Relaxed surfaces of Hf2SnN (P63/mmc)

Miller indices refer to the conventional cell with roughly a = 3.3 Å, c = 14.2 Å. A slab's termination, or an adsorbate's site, needn't be the most stable one. Unless it was free, the lattice is the bulk crystal's, which may come from another functional.

A (0001) slab (4 Hf, 2 N and 2 Sn atoms), relaxed in RPBE with the first 4 atoms held:
8
Lattice="3.2913 0 0 -1.6456 2.8503 0 0 0 27.2803" pbc="T T F"
Sn 1.646 0.95 6.084
Hf 0 1.9 8.688
N 0 0 9.924
Hf 1.646 0.95 11.183
Sn 0 1.9 13.592
Hf 1.646 0.95 16.011
N 0 0 17.255
Hf 0 1.9 18.489

A (0001) slab with H added as an adsorbate (1 H, 16 Hf, 8 N and 8 Sn atoms), relaxed in RPBE with the first 16 atoms held:
33
Lattice="6.5826 0 0 -3.2913 5.7007 0 0 0 27.2803" pbc="T T F"
Sn 1.646 0.95 6.084
Sn 4.937 0.95 6.084
Sn 0 3.8 6.084
Sn 3.291 3.8 6.084
Hf 0 1.9 8.688
Hf 3.291 1.9 8.688
Hf -1.646 4.751 8.688
Hf 1.646 4.751 8.688
N 0 0 9.924
N 3.291 0 9.924
N -1.646 2.85 9.924
N 1.646 2.85 9.924
Hf 1.646 0.95 11.183
Hf 4.937 0.95 11.183
Hf 0 3.8 11.183
Hf 3.291 3.8 11.183
Sn -0.006 1.903 13.603
Sn 3.297 1.903 13.603
Sn -1.646 4.743 13.603
Sn 1.646 4.75 13.6
Hf 1.646 0.949 16.012
Hf 4.937 0.944 16.029
Hf 0.005 3.803 16.029
Hf 3.286 3.803 16.029
N -1.646 2.85 17.24
N 0.022 0.012 17.286
N 3.269 0.012 17.286
N 1.646 2.824 17.286
Hf -0.017 1.909 18.496
Hf 3.308 1.909 18.496
Hf -1.646 4.731 18.497
Hf 1.646 4.749 18.491
H 1.646 0.95 19.447

A (0001) slab with H added as an adsorbate (1 H, 16 Hf, 8 N and 8 Sn atoms), relaxed in RPBE with the first 16 atoms held:
33
Lattice="6.5826 0 0 -3.2913 5.7007 0 0 0 27.2803" pbc="T T F"
Sn 1.646 0.95 6.084
Sn 4.937 0.95 6.084
Sn 0 3.8 6.084
Sn 3.291 3.8 6.084
Hf 0 1.9 8.688
Hf 3.291 1.9 8.688
Hf -1.646 4.751 8.688
Hf 1.646 4.751 8.688
N 0 0 9.924
N 3.291 0 9.924
N -1.646 2.85 9.924
N 1.646 2.85 9.924
Hf 1.646 0.95 11.183
Hf 4.937 0.95 11.183
Hf 0 3.8 11.183
Hf 3.291 3.8 11.183
Sn 0 1.9 13.596
Sn 3.291 1.903 13.6
Sn -1.648 4.749 13.6
Sn 1.648 4.749 13.6
Hf 1.639 0.954 16.001
Hf 4.944 0.954 16.001
Hf 0 3.792 16.001
Hf 3.291 3.8 16.024
N 3.291 0 17.19
N 1.671 2.865 17.278
N 4.912 2.865 17.278
N 3.291 5.672 17.278
Hf 0 1.9 18.452
Hf 3.291 1.851 18.52
Hf -1.603 4.775 18.52
Hf 1.603 4.775 18.52
H 3.291 0 19.64
